Relaxed point defects in NiGeO6H6 (P21)

Each is one defect in a periodic cell, named by the atoms that it adds and removes. Nearby atoms may have rearranged, and its site needn't be the most stable one. Unless it was free, the lattice is the bulk crystal's, which may come from another functional.

One O vacancy (Ge8H48Ni8O47, net moment 16 μB), relaxed in r2SCAN+U:
111
Lattice="8.8492 -5.226 0.3622 -8.8492 -5.226 -0.3622 0.3631 15.6781 -9.7274" pbc="T T T"
H -3.718 9.215 -9.471
H -1.961 11.092 -9.356
H 0.924 6.152 -9.265
H 0.982 11.408 -9.247
H 5.131 9.14 -9.099
H 6.826 11.049 -9.007
O -6.553 8.577 -8.679
O -4.688 6.312 -8.622
O -3.539 9.117 -8.514
O -2.016 6.024 -8.414
O -0.356 8.512 -8.398
H 2.082 9.411 -8.382
O -1.945 11.32 -8.406
H 2.079 4.3 -8.335
O 1.022 6.043 -8.297
H -1.194 8.021 -8.335
O 2.307 8.466 -8.35
H 3.269 11.16 -8.293
O 1.137 11.301 -8.285
O 5.283 9.02 -8.141
H 4.316 6.304 -8.041
H 7.686 7.939 -7.977
O 8.492 8.488 -8.032
Ge -3.494 5.358 -7.471
Ni -4.907 8.056 -7.521
Ge 0.96 2.469 -7.282
Ni -0.553 5.067 -7.345
Ge 0.935 7.638 -7.297
Ni -0.502 10.312 -7.338
Ge 5.384 5.446 -7.104
Ni 3.929 7.964 -7.148
H -7.113 4.331 -6.478
O -5.022 4.607 -6.54
H -6.222 6.219 -6.537
H -2.694 2.288 -6.407
O -2.257 4.466 -6.379
O -3.544 6.935 -6.382
H -2.675 7.367 -6.439
O -0.336 1.588 -6.3
O -3.518 1.779 -6.318
O -0.393 6.815 -6.305
O 0.794 4.021 -6.179
O 3.864 4.671 -6.16
H 2.645 6.139 -6.247
O 2.384 7.076 -6.177
O 0.836 9.207 -6.206
O 2.398 1.937 -6.137
H 1.682 4.396 -6.084
O 6.618 4.531 -6.032
H -4.877 4.51 -5.574
H -2.268 4.689 -5.429
H -0.179 1.522 -5.338
H -0.224 6.742 -5.345
H 4.007 4.565 -5.196
H 6.601 4.735 -5.078
H -6.371 2.056 -4.708
H -3.756 1.937 -4.548
H 0.436 -1.106 -4.436
H 0.432 4.125 -4.428
H 2.475 2.08 -4.334
H 5.062 1.914 -4.188
H -1.481 -3.485 -3.675
O -5.09 -0.882 -3.732
H -5.936 -0.407 -3.671
H -1.475 1.744 -3.681
O -0.586 -3.844 -3.582
H -2.408 -1.644 -3.591
O -2.16 -0.704 -3.617
O -0.581 1.385 -3.582
O -3.632 2.034 -3.577
H -2.42 3.578 -3.568
O 0.591 -1.04 -3.473
O 0.588 4.187 -3.464
O 2.454 -3.362 -3.389
O 3.757 -0.886 -3.372
O 2.457 1.863 -3.381
H 2.904 -0.424 -3.313
O 6.685 -0.71 -3.249
O 5.205 2.025 -3.223
Ge -5.17 -2.455 -2.663
Ni -3.698 0.188 -2.594
Ge -0.719 -5.405 -2.484
Ge -0.715 -0.177 -2.489
Ni 0.745 -2.774 -2.431
Ni 0.745 2.453 -2.427
Ge 3.681 -2.467 -2.293
Ni 5.146 0.182 -2.23
O -6.652 -1.795 -1.719
O -5.106 -4.01 -1.589
O -0.873 -7.014 -1.471
H -3.082 -1.952 -1.46
O -0.874 -1.789 -1.477
O -3.957 -1.538 -1.491
H 1.412 -5.086 -1.435
O 0.584 -4.576 -1.376
O -2.053 -4.525 -1.434
H -1.775 -3.594 -1.398
O 2.193 -1.797 -1.359
H 1.412 0.128 -1.427
O 0.588 0.646 -1.381
O -2.047 0.694 -1.434
O 3.75 -4.016 -1.255
H 5.748 -1.953 -1.069
O 4.882 -1.525 -1.128
H 7.074 -3.599 -1.028
H -4.904 -3.828 -0.663
H -0.725 -6.898 -0.508
H -0.723 -1.674 -0.514
H 2.207 -7.248 -0.406
H 2.212 -1.976 -0.398
H 3.904 -3.901 -0.296
